Relaxed structures from a DFT study of SiH2I2 adsorbed on a free sheet of graphene

They can include metastable forms and reference structures, such as a clean host or a free molecule. Learned potentials proposed many of the starting structures, and made any amorphous part.

A slab (C50H2I2Si), relaxed in r2SCAN+rVV10 with the first atom held:
55
Lattice="12.2736 0 0 -6.1368 10.6293 0 0 0 21" pbc="T T F"
C 0 0 5.001
C 2.455 -0.001 5.016
C 4.909 -0.001 5.036
C 7.364 -0.001 5.046
C 9.819 -0.001 5.033
C 0 1.417 5.005
C 2.455 1.417 5.018
C 4.909 1.416 5.041
C 7.364 1.417 5.047
C 9.819 1.417 5.034
C -1.227 2.125 5.024
C 1.228 2.125 5.012
C 3.682 2.125 5.034
C 6.137 2.125 5.048
C 8.592 2.125 5.044
C -1.227 3.542 5.035
C 1.227 3.542 5.03
C 3.682 3.542 5.042
C 6.137 3.542 5.048
C 8.592 3.542 5.044
C -2.455 4.251 5.041
C 0 4.251 5.037
C 2.455 4.251 5.041
C 4.909 4.251 5.047
C 7.364 4.251 5.045
C -2.455 5.668 5.038
C 0 5.668 5.043
C 2.455 5.668 5.047
C 4.91 5.668 5.045
C 7.365 5.668 5.038
C -3.682 6.377 5.029
C -1.227 6.377 5.039
C 1.227 6.377 5.046
C 3.682 6.377 5.046
C 6.137 6.377 5.038
C -3.682 7.794 5.014
C -1.228 7.794 5.033
C 1.227 7.794 5.047
C 3.682 7.794 5.043
C 6.137 7.794 5.026
C -4.909 8.502 5.014
C -2.455 8.503 5.017
C 0 8.503 5.042
C 2.455 8.503 5.045
C 4.91 8.503 5.029
C -4.909 9.92 5.01
C -2.455 9.92 5.022
C 0 9.92 5.043
C 2.455 9.92 5.043
C 4.91 9.92 5.02
H 5.995 9.077 7.736
I 0.914 1.334 8.721
I -3.278 8.428 8.735
Si -5.443 9.54 8.86
H 6.221 9.209 10.162

A slab (C50H2I2Si), relaxed in r2SCAN+rVV10 with the first atom held:
55
Lattice="12.2736 0 0 -6.1368 10.6293 0 0 0 21" pbc="T T F"
C 0 0 5.001
C 2.454 0 5.014
C 4.909 0 5.024
C 7.364 -0.001 5.022
C 9.819 0 5.009
C 0 1.417 4.991
C 2.454 1.417 5.011
C 4.909 1.417 5.024
C 7.364 1.417 5.022
C 9.819 1.417 5
C -1.228 2.125 4.987
C 1.227 2.126 5
C 3.682 2.126 5.018
C 6.137 2.125 5.025
C 8.592 2.125 5.013
C -1.228 3.542 4.995
C 1.228 3.542 4.999
C 3.681 3.543 5.014
C 6.137 3.542 5.025
C 8.591 3.542 5.016
C -2.455 4.251 5.007
C 0 4.251 4.999
C 2.454 4.251 5.002
C 4.909 4.251 5.021
C 7.364 4.251 5.023
C -2.455 5.668 5.012
C 0 5.668 5.003
C 2.454 5.668 5.001
C 4.909 5.668 5.02
C 7.364 5.668 5.023
C -3.682 6.377 5.02
C -1.227 6.377 5.01
C 1.227 6.377 5.002
C 3.681 6.377 5.013
C 6.136 6.377 5.023
C -3.682 7.794 5.02
C -1.227 7.794 5.018
C 1.227 7.794 5.013
C 3.682 7.794 5.016
C 6.137 7.794 5.019
C -4.91 8.503 5.018
C -2.455 8.503 5.02
C 0 8.503 5.019
C 2.454 8.503 5.017
C 4.909 8.503 5.017
C -4.91 9.92 5.011
C -2.455 9.92 5.021
C 0 9.92 5.023
C 2.455 9.92 5.018
C 4.909 9.92 5.009
H -1.522 5.133 7.698
I -1.038 2.111 8.72
I 1.547 5.22 8.697
Si -0.789 4.534 8.83
H -1.326 4.99 10.126

A slab (C50H2I2Si), relaxed in r2SCAN+rVV10 with the first atom held:
55
Lattice="12.2736 0 0 -6.1368 10.6293 0 0 0 21" pbc="T T F"
C 0 0 5.001
C 2.455 0 5.003
C 4.909 0 5.026
C 7.364 0 5.031
C 9.819 0 5.015
C 0 1.417 5.004
C 2.455 1.417 5
C 4.909 1.417 5.025
C 7.364 1.417 5.032
C 9.819 1.417 5.021
C -1.227 2.126 5.016
C 1.227 2.126 5.001
C 3.681 2.126 5.016
C 6.136 2.126 5.032
C 8.591 2.126 5.031
C -1.227 3.543 5.025
C 1.227 3.543 5.016
C 3.682 3.543 5.023
C 6.137 3.543 5.031
C 8.591 3.543 5.033
C -2.455 4.252 5.031
C 0 4.252 5.025
C 2.454 4.252 5.022
C 4.909 4.252 5.027
C 7.364 4.252 5.032
C -2.455 5.669 5.032
C 0 5.669 5.031
C 2.455 5.669 5.026
C 4.909 5.669 5.022
C 7.364 5.669 5.025
C -3.682 6.378 5.026
C -1.228 6.378 5.033
C 1.227 6.378 5.029
C 3.682 6.378 5.021
C 6.137 6.378 5.015
C -3.682 7.795 5.019
C -1.228 7.795 5.032
C 1.227 7.795 5.03
C 3.682 7.795 5.012
C 6.137 7.795 4.999
C -4.91 8.503 5.005
C -2.455 8.504 5.024
C 0 8.504 5.033
C 2.455 8.503 5.023
C 4.909 8.503 4.997
C -4.909 9.921 5.002
C -2.455 9.921 5.018
C 0 9.921 5.031
C 2.455 9.921 5.024
C 4.909 9.92 5.002
H 10.907 0.77 7.707
I 1.671 1.209 8.71
I 5.614 8.449 8.715
Si 11.706 0.254 8.837
H 11.118 0.636 10.136

A slab (C50H2I2Si), relaxed in r2SCAN+rVV10 with the first atom held:
55
Lattice="12.2736 0 0 -6.1368 10.6293 0 0 0 21" pbc="T T F"
C 0 0 5.001
C 2.455 0 4.997
C 4.909 0 4.993
C 7.364 0 4.993
C 9.819 0 4.995
C 0 1.417 4.999
C 2.455 1.417 4.989
C 4.909 1.417 4.986
C 7.364 1.417 4.993
C 9.819 1.417 4.998
C -1.228 2.126 4.999
C 1.227 2.126 4.991
C 3.682 2.126 4.979
C 6.137 2.126 4.986
C 8.591 2.126 4.996
C -1.227 3.543 4.996
C 1.228 3.543 4.982
C 3.682 3.543 4.963
C 6.136 3.543 4.98
C 8.591 3.543 4.995
C -2.455 4.251 4.997
C 0 4.251 4.989
C 2.455 4.251 4.966
C 4.909 4.251 4.966
C 7.364 4.251 4.988
C -2.455 5.669 4.996
C 0 5.668 4.988
C 2.454 5.668 4.968
C 4.91 5.668 4.969
C 7.364 5.668 4.989
C -3.682 6.377 4.995
C -1.228 6.377 4.994
C 1.227 6.377 4.979
C 3.682 6.377 4.967
C 6.137 6.377 4.982
C -3.682 7.794 4.998
C -1.227 7.794 4.995
C 1.227 7.794 4.983
C 3.682 7.795 4.973
C 6.137 7.794 4.988
C -4.91 8.503 4.997
C -2.455 8.503 4.998
C 0 8.503 4.992
C 2.454 8.503 4.98
C 4.909 8.503 4.984
C -4.909 9.92 5
C -2.455 9.92 4.996
C 0 9.92 4.993
C 2.455 9.921 4.99
C 4.909 9.921 4.995
H 2.423 7.127 7.713
H 4.876 7.194 7.739
Si 3.652 6.771 8.448
I 3.715 4.345 8.701
I 3.597 7.908 10.602
